Computed properties of Mg3Y3CuSi2 (P-62m)

The starting structure is a guess, made by putting other elements into another crystal's structure, and relaxing or resizing it with learned potentials.

The geometry is from r2SCAN (our DFT code, 500 eV cutoff) under symmetry constraints. Single-point runs followed with the hybrid HSE06 (our DFT code). Values from PBEsol (our DFT code) follow a separate relaxation.

Computing times, on virtual CPUs of a shared Intel Xeon server
Method | k-points | One run
r2SCAN (our DFT code) | 5×5×8 | 93 s on 1 CPU
PBEsol (our DFT code) | 5×5×8 | 58 s on 1 CPU
OFR2 (VASP) | 5×5×8 | not given
rSCAN (GPAW) | 5×5×8 | not given
HSE06 (our DFT code) | 5×5×8 | 99 s on 6 CPUs
HSEsol (our DFT code) | 5×5×8 | 1.7 min on 6 CPUs
One run is the wall time to compute the 9-atom cell from scratch, at fixed geometry with those k-points, plus any analysis of its bands, orbitals and charges, which differs between methods.

HSE06 tends to make a metal's bands too wide and its moments too large, so a GGA is often nearer to measurement. The density of states is a broadened average over interpolated bands, and can be 20% or more from the value at the Fermi level itself.

Property | Method and value
Formation energy (eV/atom) | r2SCAN gives −0.579, PBEsol gives −0.552
Volume per atom (Å³) | r2SCAN gives 21.22, PBEsol gives 20.63
Bulk modulus (GPa) | PBEsol gives 75
Density of states at E_F (states/eV per atom) | r2SCAN gives 0.26, HSE06 gives 0.19, PBEsol gives 0.30
Shear modulus (GPa) | PBEsol gives 54
Debye temperature from elasticity (K) | PBEsol gives 434

It has no band gap in r2SCAN, and the states at the Fermi level are mainly Y d. It has none in HSE06 or HSEsol either.

At 0 K, r2SCAN finds no imaginary vibration in a supercell of 108 atoms.

The crystal is hexagonal (P-62m). Its primitive cell in JSON:
{"lattice_angstrom": [[7.1899, 0.0, 0.0], [-3.5949, 6.2266, 0.0], [0.0, 0.0, 4.2656]], "species": ["Mg", "Mg", "Mg", "Si", "Si", "Cu", "Y", "Y", "Y"], "fractional": [[0.7577, 0.0, 0.5], [0.2423, 0.2423, 0.5], [0.0, 0.7577, 0.5], [0.3333, 0.6667, 0.5], [0.6667, 0.3333, 0.5], [0.0, 0.0, 0.0], [0.4152, 0.0, 0.0], [0.5848, 0.5848, 0.0], [0.0, 0.4152, 0.0]]}